Relaxed structures from a DFT study of a Si dangling bond (backed by two C and one N) near the interface of nitrided SiO2 on 4H-SiC(11-20)

They can include metastable forms and reference structures, such as a clean host or a free molecule. Learned potentials proposed many of the starting structures, and made any amorphous part.

A reaction's end (C68H5N12O60Si107, charge -1), relaxed in r2SCAN:
252
Lattice="10.6618 0 0 0 10.0772 0 0.2082 1.0451 27.3764" pbc="T T T"
Si 2.63 0.171 0.601
C 2.718 2.133 0.56
Si 0.942 2.884 0.637
Si 8.01 0.404 0.727
Si 9.945 5.388 0.683
Si 6.193 7.819 0.714
C 6.297 9.693 0.699
Si 6.262 2.856 0.784
N 0.871 4.647 0.85
Si 4.582 5.289 0.779
Si 0.93 7.843 0.774
N 0.999 9.607 0.846
N 7.848 2.155 0.904
N 6.207 4.609 0.894
N 4.618 7.042 0.903
N 10.003 7.139 0.895
C 0.034 2.131 2.129
C 8.928 4.671 2.12
C 3.612 9.662 2.126
Si 0.069 0.241 2.171
Si 5.37 0.266 2.201
C 5.341 2.15 2.242
Si 3.576 2.748 2.205
Si 8.905 2.78 2.176
C 3.576 4.645 2.217
Si 1.813 5.276 2.205
Si 7.158 5.287 2.199
C 1.868 7.157 2.218
C 7.199 7.175 2.151
Si 3.64 7.756 2.21
Si 8.974 7.802 2.182
C 8.956 9.704 2.153
Si 2.712 0.222 3.714
Si 8.062 0.252 3.736
C 2.686 2.122 3.724
C 8.056 2.155 3.746
Si 0.911 2.756 3.725
C 0.928 4.649 3.745
Si 9.815 5.287 3.728
C 9.823 7.188 3.746
Si 6.292 7.802 3.736
C 0.931 9.691 3.737
C 6.279 9.695 3.725
Si 6.264 2.771 3.765
C 6.278 4.665 3.756
Si 4.487 5.278 3.765
C 4.51 7.179 3.763
Si 0.951 7.797 3.757
Si 0.053 0.243 5.286
Si 5.387 0.243 5.276
C 0.042 2.138 5.271
C 5.373 2.138 5.284
Si 3.592 2.755 5.278
Si 8.93 2.766 5.291
C 3.596 4.645 5.287
C 8.931 4.655 5.269
Si 1.818 5.277 5.289
Si 7.156 5.287 5.293
C 1.834 7.175 5.285
C 7.168 7.181 5.272
Si 3.613 7.8 5.294
Si 8.943 7.804 5.289
C 3.606 9.69 5.261
C 8.938 9.693 5.272
C 2.707 2.137 6.816
C 8.039 2.141 6.822
Si 0.931 2.762 6.82
Si 6.262 2.765 6.826
C 0.933 4.65 6.82
C 6.266 4.654 6.822
Si 4.489 5.282 6.829
Si 9.821 5.286 6.82
C 4.497 7.178 6.825
C 9.827 7.18 6.817
Si 0.941 7.801 6.827
Si 6.275 7.803 6.818
C 0.939 9.69 6.823
C 6.27 9.691 6.809
Si 2.715 10.32 6.818
Si 8.047 10.322 6.821
C 5.37 2.138 8.347
C 7.163 7.181 8.343
C 10.704 2.138 8.354
Si 3.596 2.763 8.366
Si 8.927 2.763 8.369
C 8.93 4.65 8.351
C 3.598 4.652 8.357
Si 1.822 5.285 8.363
Si 7.156 5.287 8.364
C 1.831 7.179 8.351
Si 3.605 7.804 8.369
Si 8.942 7.802 8.369
C 3.604 9.693 8.352
C 8.934 9.693 8.352
Si 5.382 10.322 8.354
Si 10.71 10.32 8.377
C 2.702 2.14 9.905
C 8.033 2.143 9.906
Si 0.924 2.76 9.904
Si 6.255 2.767 9.886
C 0.932 4.647 9.892
C 6.261 4.645 9.886
Si 4.491 5.287 9.899
Si 9.82 5.296 9.892
C 4.5 7.184 9.897
C 9.834 7.171 9.883
Si 0.941 7.8 9.898
Si 6.278 7.799 9.893
C 0.943 9.692 9.915
C 6.272 9.694 9.883
Si 2.714 10.318 9.907
Si 8.053 10.323 9.906
C 10.694 2.139 11.437
C 5.369 2.162 11.412
Si 8.921 2.795 11.441
C 3.607 4.666 11.43
C 8.923 4.667 11.426
Si 1.824 5.278 11.429
Si 7.135 5.288 11.43
C 7.156 7.148 11.386
C 1.846 7.184 11.413
C 3.597 9.704 11.444
C 8.975 9.675 11.383
Si 5.382 10.338 11.417
Si 3.582 2.775 11.451
Si 3.635 7.806 11.458
Si 8.934 7.78 11.472
Si 10.711 10.317 11.475
C 6.217 9.717 12.945
C 2.661 2.149 13.031
C 8.005 2.389 13.039
Si 0.887 2.728 13.006
Si 6.204 2.83 12.97
C 0.932 4.621 12.974
C 6.23 4.686 13.009
Si 4.465 5.323 12.996
Si 9.847 5.281 12.958
C 9.913 7.133 12.954
C 4.564 7.187 13.008
Si 0.986 7.79 12.977
Si 6.412 7.795 13.004
Si 8.074 9.558 13
Si 2.699 10.341 13
H 7.999 1.306 13.088
C 0.942 9.687 13.076
N 2.015 7.117 14.237
N 10.571 2.022 14.321
N 5.21 2.172 14.257
N 3.481 4.638 14.315
Si 1.873 5.385 14.409
N 7.251 7.038 14.382
Si 8.865 7.794 14.376
Si 5.333 10.482 14.356
Si 3.629 2.889 14.46
Si 7.213 5.32 14.496
Si 3.598 7.831 14.458
N 9.059 9.576 14.46
C 3.641 9.7 14.483
Si 9.012 2.821 14.559
C 9.006 4.688 14.56
Si 10.603 10.345 14.579
H 3.112 10.044 15.381
O 6.334 10.147 15.577
O 0.914 5.173 15.733
O 9.623 7.125 15.731
H 8.413 2.274 15.796
O 6.461 4.755 15.828
Si 9.972 5.54 15.908
O 4.172 7.323 15.899
O 3.123 2.526 15.991
O 0.518 9.932 16.091
O 4.145 4.673 17.15
Si 6.405 10.018 17.149
Si 5.738 5.004 17.229
Si 3.32 3.311 17.407
O 9.543 5.065 17.41
Si 4.663 7.577 17.405
O 5.171 9.095 17.63
O 7.794 9.352 17.575
O 5.867 6.536 17.714
Si 0.559 9.97 17.714
O 6.412 1.402 17.797
O 1.892 3.579 18.09
O 0.395 1.432 18.162
O 6.373 3.993 18.317
O 1.978 9.429 18.285
O 4.197 2.473 18.501
O 3.467 7.322 18.471
O 10.099 9.14 18.569
Si 5.802 2.543 18.73
Si 0.943 2.663 19.023
Si 9.879 5.025 18.98
Si 8.543 9.283 18.992
O 0.445 6.043 19.315
Si 2.776 8.493 19.337
O 10.322 3.542 19.457
O 7.905 8.024 19.785
O 8.631 5.492 19.918
O 8.27 10.581 19.945
O 3.967 9.307 20.069
O 6.266 2.29 20.246
O 1.819 2.168 20.289
O 1.818 7.892 20.505
Si 0.675 6.786 20.736
Si 8.448 6.871 20.764
Si 7.206 1.186 20.963
O 9.918 7.407 21.232
Si 4.572 9.771 21.483
O 6.162 10.123 21.486
O 3.755 1.032 21.849
Si 2.361 1.829 21.752
O 1.045 5.707 21.899
O 7.479 6.639 22.032
O 8.059 1.959 22.113
O 1.185 0.968 22.476
O 4.299 8.58 22.545
O 2.659 3.16 22.634
O 9.693 4.108 22.641
O 7.013 4.224 22.925
Si 8.332 3.274 23.026
Si 0.187 5.152 23.158
Si 6.85 5.801 23.282
O 5.31 6.303 23.549
Si 4.94 7.877 23.844
O 10.181 6.362 23.97
O 6.392 8.528 24.063
Si 1.027 10.841 24.071
Si 2.319 3.389 24.198
O 1.207 4.542 24.245
O 10.137 10.721 24.436
O 1.912 9.583 24.525
O 8.583 2.788 24.559
O 7.693 5.982 24.664
O 1.65 2.057 24.825
O 8.888 8.259 25.043
O 7.562 10.523 25.006
O 3.605 3.746 25.09
Si 9.1 6.658 25.112
O 4.007 8.214 25.139
Si 8.895 1.336 25.189
Si 7.433 8.934 25.199
Si 2.851 9.168 25.774
Si 4.041 3.995 26.623
O 9.537 6.124 26.576
O 6.911 8.402 26.625
O 3.392 10.49 26.613
O 9.164 1.322 26.776
O 5.594 3.477 26.828
H 0.41 3.62 26.776
O 4.109 5.624 26.843
O 1.883 8.367 26.794
H 5.965 11.083 27.185

A reaction's end (C68H5N12O60Si107, charge -1), relaxed in r2SCAN:
252
Lattice="10.6618 0 0 0 10.0772 0 0.2082 1.0451 27.3764" pbc="T T T"
Si 2.636 0.174 0.599
C 2.724 2.135 0.559
Si 0.948 2.886 0.636
Si 8.017 0.406 0.725
Si 9.952 5.39 0.683
Si 6.199 7.82 0.713
C 6.304 9.694 0.698
Si 6.267 2.858 0.781
N 0.878 4.649 0.849
Si 4.589 5.291 0.777
Si 0.935 7.846 0.773
N 1.005 9.61 0.846
N 7.854 2.157 0.903
N 6.213 4.611 0.893
N 4.624 7.044 0.902
N 10.009 7.141 0.895
C 0.042 2.133 2.128
C 8.935 4.672 2.12
C 3.62 9.664 2.124
Si 0.077 0.244 2.171
Si 5.377 0.268 2.2
C 5.348 2.152 2.241
Si 3.583 2.75 2.202
Si 8.912 2.782 2.175
C 3.584 4.647 2.215
Si 1.82 5.278 2.204
Si 7.165 5.289 2.198
C 1.875 7.159 2.217
C 7.206 7.176 2.15
Si 3.647 7.758 2.209
Si 8.98 7.804 2.181
C 8.963 9.706 2.152
Si 2.721 0.225 3.712
Si 8.07 0.254 3.735
C 2.695 2.124 3.722
C 8.065 2.156 3.746
Si 0.919 2.758 3.723
C 0.935 4.651 3.744
Si 9.822 5.288 3.728
C 9.831 7.19 3.746
Si 6.299 7.804 3.735
C 0.94 9.693 3.736
C 6.287 9.697 3.725
Si 6.272 2.773 3.764
C 6.286 4.667 3.755
Si 4.495 5.28 3.762
C 4.518 7.181 3.762
Si 0.959 7.799 3.756
Si 0.063 0.245 5.285
Si 5.396 0.245 5.275
C 0.051 2.139 5.27
C 5.382 2.141 5.285
Si 3.6 2.757 5.277
Si 8.939 2.767 5.291
C 3.605 4.647 5.283
C 8.939 4.657 5.269
Si 1.827 5.278 5.287
Si 7.164 5.289 5.292
C 1.843 7.176 5.284
C 7.177 7.183 5.272
Si 3.622 7.803 5.293
Si 8.951 7.806 5.287
C 3.616 9.692 5.26
C 8.947 9.694 5.273
C 2.719 2.141 6.814
C 8.048 2.143 6.823
Si 0.942 2.763 6.819
Si 6.27 2.768 6.828
C 0.942 4.652 6.819
C 6.274 4.657 6.821
Si 4.497 5.282 6.826
Si 9.83 5.285 6.819
C 4.505 7.18 6.824
C 9.838 7.18 6.816
Si 0.953 7.803 6.825
Si 6.281 7.806 6.816
C 0.95 9.692 6.821
C 6.28 9.694 6.809
Si 2.726 10.325 6.818
Si 8.057 10.325 6.821
C 7.172 7.18 8.342
C 5.388 2.146 8.354
C 10.712 2.139 8.351
Si 3.608 2.766 8.372
Si 8.937 2.762 8.37
C 3.61 4.656 8.351
C 8.934 4.651 8.35
Si 1.834 5.284 8.363
Si 7.16 5.286 8.364
C 1.843 7.18 8.35
Si 3.619 7.809 8.37
Si 8.948 7.801 8.357
C 3.616 9.698 8.353
C 8.948 9.691 8.354
Si 0.063 10.324 8.373
Si 5.393 10.33 8.354
C 2.713 2.147 9.897
C 8.049 2.139 9.913
Si 0.95 2.76 9.896
Si 6.268 2.772 9.906
C 0.933 4.649 9.886
C 6.269 4.66 9.898
Si 4.486 5.298 9.898
Si 9.826 5.274 9.893
C 4.512 7.192 9.9
C 9.843 7.168 9.879
Si 0.958 7.802 9.892
Si 6.287 7.809 9.887
C 0.958 9.69 9.912
C 6.284 9.695 9.877
Si 2.734 10.334 9.911
Si 8.061 10.32 9.904
C 5.35 2.135 11.383
C 10.735 2.134 11.426
Si 8.971 2.749 11.441
C 8.932 4.64 11.434
C 3.576 4.699 11.395
Si 1.816 5.288 11.426
Si 7.162 5.294 11.436
C 1.839 7.191 11.415
C 7.181 7.19 11.406
Si 8.968 7.791 11.418
C 8.966 9.672 11.423
Si 5.406 10.333 11.421
Si 3.572 2.813 11.491
Si 3.632 7.801 11.464
C 3.619 9.699 11.451
Si 10.735 10.315 11.468
C 6.326 9.703 12.945
C 8.267 2.046 13.042
C 2.641 2.136 13.014
Si 0.907 2.727 13.016
Si 5.549 3.049 12.986
C 0.92 4.64 12.983
C 6.306 4.746 12.998
Si 4.433 5.215 13.019
Si 9.839 5.282 12.957
C 4.534 7.168 13.022
C 9.881 7.168 12.956
Si 0.983 7.806 12.969
Si 6.306 7.791 12.974
Si 2.713 10.348 13.002
Si 8.128 10.255 13.005
H 7.23 2.347 13.065
C 0.955 9.683 13.066
N 7.325 7.145 14.276
N 1.97 7.155 14.257
N 10.649 2.008 14.372
N 5.239 2.066 14.389
Si 3.662 2.958 14.37
N 3.408 4.731 14.385
Si 1.834 5.424 14.441
Si 7.246 5.383 14.448
Si 8.935 7.812 14.44
N 9.045 9.563 14.359
Si 5.373 10.424 14.385
Si 3.573 7.828 14.477
C 3.655 9.686 14.472
Si 9.068 2.761 14.571
C 8.998 4.664 14.554
Si 10.633 10.326 14.566
H 3.166 10.074 15.376
O 6.348 9.944 15.582
H 8.448 2.259 15.819
O 6.45 4.928 15.786
O 0.879 5.189 15.764
O 9.612 7.114 15.771
O 3.095 2.585 15.922
Si 9.944 5.507 15.93
O 4.156 7.348 15.928
O 0.456 9.878 16.092
O 4.151 4.689 17.145
Si 5.735 5.035 17.209
Si 6.41 9.957 17.159
Si 3.323 3.315 17.343
O 9.498 5.051 17.427
Si 4.641 7.579 17.442
O 7.798 9.297 17.597
O 6.446 1.377 17.721
O 5.158 9.092 17.698
Si 0.546 9.956 17.716
O 5.848 6.546 17.764
O 0.404 1.427 18.137
O 1.912 3.574 18.082
O 6.41 3.966 18.216
O 1.967 9.414 18.272
O 4.22 2.453 18.413
O 3.444 7.312 18.502
Si 5.821 2.524 18.643
O 10.101 9.133 18.594
Si 0.963 2.655 19.004
Si 9.865 5.005 18.994
Si 8.543 9.259 19.015
O 0.421 6.037 19.318
Si 2.749 8.493 19.35
O 10.335 3.525 19.448
O 7.903 8.004 19.81
O 8.621 5.463 19.942
O 8.267 10.567 19.946
O 3.921 9.325 20.086
O 6.272 2.282 20.168
O 1.831 2.149 20.275
O 1.786 7.895 20.513
Si 0.66 6.773 20.742
Si 8.438 6.846 20.784
Si 7.19 1.194 20.935
O 9.905 7.383 21.254
Si 4.557 9.779 21.488
O 6.144 10.138 21.467
Si 2.356 1.832 21.75
O 3.751 1.04 21.878
O 1.041 5.692 21.899
O 7.464 6.624 22.049
O 8.031 1.972 22.09
O 1.176 0.972 22.471
O 4.302 8.578 22.545
O 2.642 3.169 22.627
O 9.677 4.107 22.635
O 6.995 4.216 22.943
Si 8.317 3.271 23.019
Si 0.177 5.143 23.157
Si 6.837 5.792 23.301
O 5.3 6.3 23.566
Si 4.94 7.878 23.847
O 10.172 6.353 23.969
O 6.395 8.524 24.059
Si 1.028 10.838 24.066
Si 2.314 3.389 24.195
O 1.192 4.533 24.249
O 10.139 10.712 24.436
O 8.582 2.776 24.548
O 1.917 9.582 24.518
O 7.686 5.976 24.679
O 1.653 2.052 24.821
O 8.889 8.252 25.043
O 7.564 10.517 25.007
O 3.6 3.749 25.087
Si 9.097 6.652 25.116
O 4.012 8.22 25.142
Si 8.897 1.329 25.186
Si 7.435 8.929 25.198
Si 2.853 9.174 25.772
Si 4.044 3.998 26.619
O 9.541 6.122 26.578
O 6.912 8.399 26.624
O 3.395 10.494 26.61
O 9.168 1.323 26.772
O 5.598 3.48 26.825
H 0.415 3.621 26.776
O 4.115 5.627 26.84
O 1.886 8.371 26.792
H 5.972 11.085 27.184

A reaction's end (C68H5N12O60Si107, charge -1), relaxed in r2SCAN:
252
Lattice="10.6618 0 0 0 10.0772 0 0.2082 1.0451 27.3764" pbc="T T T"
Si 2.635 0.174 0.599
C 2.723 2.135 0.562
Si 0.948 2.884 0.637
Si 8.017 0.404 0.727
Si 9.95 5.39 0.682
Si 6.198 7.819 0.712
C 6.303 9.693 0.7
Si 6.267 2.856 0.782
N 0.876 4.647 0.849
Si 4.588 5.29 0.779
Si 0.935 7.845 0.77
N 1.005 9.609 0.847
N 7.853 2.155 0.904
N 6.213 4.609 0.895
N 4.623 7.042 0.904
N 10.009 7.141 0.895
C 0.041 2.131 2.129
C 8.934 4.671 2.121
C 7.205 7.174 2.149
C 3.619 9.662 2.125
Si 0.076 0.242 2.171
Si 5.376 0.266 2.2
C 5.347 2.15 2.242
Si 3.582 2.748 2.204
Si 8.911 2.78 2.175
C 3.583 4.645 2.218
Si 1.819 5.276 2.203
Si 7.165 5.287 2.198
C 1.874 7.157 2.215
Si 3.646 7.756 2.209
Si 8.98 7.802 2.181
C 8.962 9.704 2.154
Si 2.719 0.221 3.712
Si 8.069 0.251 3.735
C 2.693 2.121 3.724
C 8.064 2.154 3.745
Si 0.918 2.755 3.724
C 0.935 4.648 3.745
Si 9.822 5.285 3.728
C 9.83 7.187 3.745
Si 6.298 7.801 3.734
C 0.938 9.689 3.736
C 6.286 9.694 3.725
Si 6.271 2.769 3.764
C 6.285 4.664 3.756
Si 4.494 5.277 3.764
C 4.517 7.178 3.763
Si 0.958 7.796 3.755
Si 0.06 0.242 5.284
Si 5.394 0.241 5.274
C 0.05 2.136 5.271
C 5.381 2.137 5.285
Si 3.599 2.753 5.278
Si 8.938 2.763 5.29
C 3.604 4.643 5.287
C 8.939 4.653 5.27
Si 1.826 5.275 5.287
Si 7.164 5.285 5.292
C 1.842 7.173 5.283
C 7.175 7.18 5.272
Si 3.62 7.799 5.293
Si 8.95 7.802 5.287
C 3.614 9.688 5.261
C 8.945 9.691 5.273
C 2.716 2.135 6.816
C 8.048 2.139 6.82
Si 0.939 2.758 6.82
Si 6.27 2.762 6.827
C 0.942 4.647 6.819
C 6.274 4.652 6.823
Si 4.497 5.278 6.83
Si 9.83 5.282 6.821
C 4.504 7.175 6.825
C 9.837 7.176 6.816
Si 0.951 7.798 6.823
Si 6.281 7.801 6.816
C 0.947 9.687 6.822
C 6.277 9.689 6.808
Si 2.722 10.318 6.817
Si 8.056 10.322 6.82
C 1.84 7.173 8.348
C 7.172 7.176 8.342
C 5.38 2.138 8.351
C 10.714 2.134 8.352
Si 3.604 2.759 8.369
Si 8.936 2.758 8.37
C 3.607 4.648 8.358
C 8.94 4.648 8.353
Si 1.829 5.278 8.364
Si 7.165 5.282 8.364
Si 3.615 7.799 8.368
Si 8.948 7.798 8.358
C 3.611 9.689 8.354
C 8.945 9.687 8.352
Si 5.389 10.322 8.353
Si 10.72 10.318 8.374
C 2.711 2.135 9.907
C 8.047 2.139 9.898
Si 0.928 2.752 9.909
Si 6.272 2.761 9.895
C 0.939 4.642 9.892
C 6.274 4.652 9.893
Si 4.5 5.28 9.9
Si 9.822 5.272 9.907
C 4.512 7.178 9.899
C 9.841 7.169 9.881
Si 0.956 7.794 9.892
Si 6.289 7.802 9.888
C 0.947 9.683 9.916
C 6.28 9.689 9.874
Si 2.722 10.316 9.911
Si 8.059 10.324 9.902
C 5.381 2.148 11.417
C 10.703 2.129 11.433
C 8.924 4.639 11.441
C 3.62 4.656 11.431
Si 1.831 5.264 11.432
Si 7.156 5.282 11.441
C 1.853 7.171 11.405
C 7.18 7.181 11.409
Si 3.631 7.798 11.45
Si 8.969 7.801 11.425
C 3.613 9.694 11.449
C 8.941 9.689 11.432
Si 5.401 10.326 11.413
Si 8.913 2.741 11.49
Si 3.595 2.763 11.459
Si 10.716 10.311 11.48
C 9.894 7.169 12.939
C 6.293 9.689 12.944
C 2.667 2.146 13.029
C 8.022 2.12 13.022
Si 0.872 2.714 13.023
Si 6.277 2.76 12.982
C 0.931 4.622 12.969
C 6.271 4.657 13.012
Si 4.489 5.284 12.998
Si 9.836 5.269 12.972
C 4.555 7.169 13.013
Si 0.992 7.79 12.963
Si 6.323 7.798 12.975
Si 2.699 10.339 13.001
Si 8.071 10.316 13.009
C 0.952 9.672 13.07
N 5.224 2.134 14.249
N 2.013 7.102 14.224
N 10.599 1.992 14.311
N 3.492 4.622 14.306
N 7.326 7.144 14.267
N 9.014 9.573 14.331
Si 1.876 5.365 14.401
Si 8.944 7.821 14.422
Si 5.346 10.451 14.362
Si 3.646 2.868 14.461
C 9.002 4.687 14.54
Si 7.268 5.376 14.457
Si 3.582 7.818 14.474
C 3.647 9.683 14.474
Si 10.592 10.352 14.562
Si 8.909 2.676 14.774
H 3.136 10.04 15.378
O 6.324 10.071 15.58
O 0.92 5.162 15.724
O 9.659 7.133 15.741
O 6.45 4.946 15.79
Si 9.972 5.51 15.893
O 4.15 7.311 15.914
O 3.156 2.524 16.001
O 0.437 9.897 16.085
O 4.151 4.7 17.11
Si 5.739 5.047 17.209
Si 6.358 10.002 17.159
Si 3.327 3.346 17.404
O 9.555 5.094 17.412
Si 4.623 7.571 17.432
H 8.612 2.415 17.474
O 5.114 9.092 17.634
O 7.748 9.356 17.607
Si 0.535 9.977 17.707
O 6.281 1.381 17.784
O 5.839 6.558 17.767
O 1.892 3.62 18.068
O 0.46 1.443 18.152
H 8.674 2.376 18.219
O 6.387 3.997 18.244
O 1.948 9.398 18.256
O 4.18 2.56 18.549
O 3.431 7.31 18.498
O 10.072 9.174 18.577
Si 5.794 2.573 18.715
Si 0.971 2.688 19.013
Si 9.89 5.039 18.98
Si 8.519 9.296 19.01
O 0.439 6.077 19.319
Si 2.743 8.501 19.342
O 10.366 3.573 19.478
O 7.896 8.027 19.799
O 8.635 5.494 19.918
O 8.261 10.585 19.971
O 3.928 9.334 20.064
O 6.295 2.336 20.223
O 1.846 2.194 20.282
O 1.794 7.923 20.528
Si 0.662 6.803 20.748
Si 8.44 6.87 20.768
Si 7.193 1.214 20.963
O 9.902 7.411 21.252
Si 4.552 9.786 21.474
O 6.135 10.156 21.468
Si 2.359 1.852 21.751
O 3.743 1.043 21.87
O 1.039 5.717 21.903
O 7.466 6.633 22.033
O 8.042 1.97 22.128
O 1.172 0.997 22.47
O 4.3 8.583 22.53
O 2.657 3.181 22.636
O 9.682 4.12 22.653
O 7.001 4.226 22.945
Si 8.323 3.283 23.038
Si 0.182 5.162 23.162
Si 6.842 5.806 23.289
O 5.304 6.312 23.556
Si 4.939 7.889 23.835
O 10.18 6.373 23.975
O 6.391 8.541 24.054
Si 1.022 10.856 24.063
Si 2.315 3.401 24.199
O 1.203 4.554 24.251
O 10.133 10.726 24.432
O 1.91 9.599 24.516
O 8.583 2.795 24.571
O 7.688 5.994 24.669
O 1.644 2.068 24.824
O 8.887 8.268 25.048
O 7.559 10.531 25.014
O 3.603 3.751 25.092
Si 9.097 6.667 25.115
O 4.006 8.229 25.129
Si 8.894 1.34 25.191
Si 7.43 8.941 25.196
Si 2.849 9.181 25.764
Si 4.044 3.998 26.623
O 9.536 6.129 26.578
O 6.904 8.403 26.619
O 3.394 10.497 26.609
O 9.172 1.319 26.778
O 5.597 3.478 26.828
H 0.414 3.62 26.777
O 4.114 5.626 26.844
O 1.885 8.375 26.787
H 5.972 11.084 27.186
